Relaxed surfaces of GeSe2Sb2Po2 (R-3m)

Miller indices refer to the conventional cell with roughly a = 4.2 Å, c = 40.5 Å. A slab's termination, or an adsorbate's site, needn't be the most stable one. Unless it was free, the lattice is the bulk crystal's, which may come from another functional.

A (0001) slab (1 Ge, 2 Po, 2 Sb and 2 Se atoms), relaxed in r2SCAN+D4:
7
Lattice="4.2004 0 0 -2.1002 3.6376 0 0 0 24.6227" pbc="T T F"
Po 0 0 7.147
Sb 0 2.425 8.974
Se 2.1 1.213 10.785
Ge 0 0 12.311
Se 0 2.425 13.838
Sb 2.1 1.213 15.649
Po 0 0 17.476
